Relaxed structures: F-43m AlP(110) on P-3m1 CaMg2As2(0001)

4 cells of AlP(110) on 5 of CaMg2As2(0001), with [1-10] along [1-100]; the film is strained by −0.8% and −2.8% in the plane and +1.0% along its normal. The learned potential PET-MAD placed the film on the substrate, for up to three pairs of terminations. DFT then relaxed up to 6 Å on each side of the interface, with the rest of the substrate held and the rest of the film rigid, and the same atoms of each slab alone.

The interface (40 Al, 30 As, 15 Ca, 30 Mg and 40 P atoms), relaxed in r2SCAN+rVV10:
155
Lattice="0 7.5092 0 -10.8386 -3.7546 0 0 0 53.76" pbc="T T F"
Mg -8.674 -2.499 7.327
Mg -6.506 1.256 7.327
Mg -2.171 1.256 7.327
Mg -4.338 5.011 7.327
Mg -0.003 5.011 7.327
As -6.505 -1.248 7.946
As -8.673 2.506 7.946
As -4.337 2.506 7.946
As -0.002 2.506 7.946
As -2.17 6.261 7.946
Ca -10.835 -3.75 9.78
Ca -8.667 0.004 9.78
Ca -4.332 0.004 9.78
Ca -6.5 3.759 9.78
Ca -2.164 3.759 9.78
As -8.671 -2.504 11.528
As -6.503 1.251 11.528
As -2.167 1.251 11.528
As -4.335 5.006 11.528
As 0 5.006 11.528
Mg -6.503 -1.252 12.347
Mg -8.671 2.503 12.347
Mg -4.335 2.503 12.347
Mg 0 2.503 12.347
Mg -2.168 6.258 12.347
Mg -8.671 -2.503 14.249
Mg -6.503 1.251 14.249
Mg -2.168 1.252 14.249
Mg -4.335 5.006 14.249
Mg 0 5.006 14.249
As -6.503 -1.252 15.067
As -8.671 2.503 15.067
As -4.335 2.503 15.067
As 0 2.503 15.067
As -2.168 6.258 15.067
Ca -8.671 0 16.847
Ca -4.335 0 16.847
Ca 0 0 16.847
Ca -6.503 3.755 16.847
Ca -2.168 3.755 16.847
As -8.671 -2.503 18.627
As -6.503 1.251 18.627
As -2.168 1.252 18.627
As -4.335 5.006 18.627
As 0 5.006 18.627
Mg -6.503 -1.252 19.446
Mg -8.671 2.503 19.446
Mg -4.335 2.503 19.446
Mg 0 2.503 19.446
Mg -2.168 6.258 19.446
Mg -8.671 -2.503 21.348
Mg -6.503 1.251 21.348
Mg -2.168 1.252 21.348
Mg -4.335 5.006 21.348
Mg 0 5.006 21.348
As -4.335 2.52 22.127
As -6.511 -1.28 22.173
As -10.831 -1.248 22.19
As -8.685 2.522 22.152
As -2.152 6.238 22.172
Ca -4.303 -0.042 23.877
Ca -8.699 0.053 23.924
Ca -6.499 3.731 23.861
Ca -2.22 3.756 23.903
Ca -10.794 3.762 24.026
As -6.453 1.228 25.263
As -2.275 1.249 25.439
As -10.511 1.338 25.901
As -4.232 5.03 26.063
As -8.862 -2.521 26.237
Mg -4.417 2.405 26.367
Mg -0.324 2.613 26.362
Mg -6.638 -1.068 26.466
Mg -1.969 6.431 26.62
Mg -8.119 2.506 26.72
Al -10.02 -2.644 28.637
Al -10.444 1.124 28.588
P -6.131 2.952 28.596
Al -4.706 4.852 28.598
P -6.097 -0.82 28.84
P -0.712 2.884 28.776
P -0.75 6.862 28.77
Al -4.989 1.087 29.28
P -8.832 1.107 30.495
P -8.754 -2.709 30.631
P -3.353 4.825 30.581
Al -7.464 -0.781 30.716
Al -7.367 2.929 30.657
Al -1.934 2.977 30.722
Al -1.956 6.705 30.721
P -3.314 1.099 30.818
Al -10.088 -2.689 32.603
P -6.09 -0.801 32.635
Al -10.054 1.092 32.564
P -6.077 2.97 32.627
Al -4.663 4.842 32.58
Al -4.721 1.083 32.697
P -0.611 2.969 32.654
P -0.637 6.698 32.658
P -8.776 -2.673 34.584
Al -7.391 -0.796 34.584
P -8.776 1.082 34.584
P -3.357 1.082 34.584
Al -7.391 2.959 34.584
Al -1.972 2.959 34.584
P -3.357 4.837 34.584
Al -1.972 6.713 34.584
Al -10.101 -2.673 36.534
P -6.067 -0.795 36.534
Al -10.101 1.081 36.534
Al -4.681 1.081 36.534
P -6.067 2.959 36.534
P -0.647 2.959 36.534
Al -4.681 4.836 36.534
P -0.647 6.714 36.534
P -8.776 -2.673 38.484
Al -7.391 -0.796 38.485
P -8.776 1.082 38.484
P -3.357 1.082 38.484
Al -7.391 2.959 38.485
Al -1.972 2.959 38.485
P -3.357 4.837 38.484
Al -1.972 6.713 38.485
Al -10.101 -2.673 40.435
P -6.067 -0.795 40.435
Al -10.101 1.081 40.435
Al -4.681 1.081 40.435
P -6.067 2.959 40.435
P -0.647 2.959 40.435
Al -4.681 4.836 40.435
P -0.647 6.714 40.435
P -8.803 -2.671 42.404
Al -7.409 -0.794 42.357
P -8.803 1.084 42.404
P -3.384 1.084 42.404
Al -7.409 2.961 42.357
Al -1.99 2.961 42.357
P -3.384 4.838 42.404
Al -1.99 6.716 42.357
P -6.069 -0.796 44.307
P -6.069 2.958 44.307
P -0.65 2.958 44.307
P -0.65 6.713 44.307
Al -10.098 -2.674 44.415
Al -10.098 1.081 44.415
Al -4.678 1.081 44.415
Al -4.678 4.835 44.415
Al -7.806 -0.795 45.84
Al -2.387 -0.795 45.84
Al -7.806 2.96 45.84
Al -2.387 2.96 45.84
P -8.94 -2.674 46.473
P -8.94 1.081 46.473
P -3.52 1.081 46.473
P -3.52 4.835 46.473

The strained slab of F-43m AlP(110) alone (40 Al and 40 P atoms), relaxed in r2SCAN+rVV10:
80
Lattice="0 7.5092 0 -10.8386 -3.7546 0 0 0 32" pbc="T T F"
P -6.226 -0.797 7.012
P -6.226 2.958 7.012
P -0.807 2.957 7.012
P -0.807 6.712 7.012
Al -10.498 -2.675 7.644
Al -10.498 1.08 7.644
Al -5.079 1.081 7.644
Al -5.079 4.835 7.644
Al -7.375 -0.798 9.074
Al -7.375 2.957 9.075
Al -1.956 2.957 9.075
Al -1.956 6.712 9.075
P -8.771 -2.675 9.191
P -8.771 1.08 9.191
P -3.351 1.08 9.191
P -3.351 4.835 9.191
Al -10.112 -2.675 11.144
P -6.095 -0.797 11.096
Al -10.112 1.08 11.144
Al -4.693 1.08 11.144
P -6.095 2.957 11.096
P -0.675 2.957 11.096
Al -4.693 4.835 11.144
P -0.675 6.712 11.096
P -8.774 -2.675 13.075
Al -7.389 -0.798 13.075
P -8.774 1.08 13.075
P -3.355 1.08 13.075
Al -7.389 2.957 13.075
Al -1.97 2.957 13.075
P -3.355 4.834 13.075
Al -1.97 6.711 13.075
Al -10.099 -2.675 15.026
P -6.065 -0.798 15.026
Al -10.099 1.079 15.026
Al -4.679 1.079 15.026
P -6.065 2.957 15.026
P -0.645 2.957 15.026
Al -4.679 4.834 15.026
P -0.645 6.712 15.026
P -8.774 -2.675 16.976
Al -7.389 -0.798 16.976
P -8.774 1.08 16.976
P -3.355 1.08 16.976
Al -7.389 2.957 16.976
Al -1.97 2.957 16.976
P -3.355 4.834 16.976
Al -1.97 6.711 16.976
Al -10.099 -2.675 18.927
P -6.065 -0.798 18.927
Al -10.099 1.079 18.927
Al -4.679 1.079 18.927
P -6.065 2.957 18.927
P -0.645 2.957 18.927
Al -4.679 4.834 18.927
P -0.645 6.712 18.927
Al -7.407 -0.796 20.849
Al -7.407 2.959 20.849
Al -1.988 2.959 20.849
Al -1.988 6.713 20.849
P -8.801 -2.673 20.895
P -8.801 1.082 20.895
P -3.382 1.082 20.895
P -3.382 4.836 20.895
P -6.067 -0.798 22.799
P -6.067 2.956 22.799
P -0.648 2.956 22.799
P -0.648 6.711 22.799
Al -10.096 -2.676 22.907
Al -10.096 1.078 22.907
Al -4.676 1.078 22.907
Al -4.676 4.833 22.907
Al -7.804 -0.797 24.332
Al -2.385 -0.797 24.332
Al -7.804 2.958 24.332
Al -2.385 2.958 24.332
P -8.938 -2.676 24.965
P -8.938 1.079 24.965
P -3.518 1.079 24.965
P -3.518 4.833 24.965
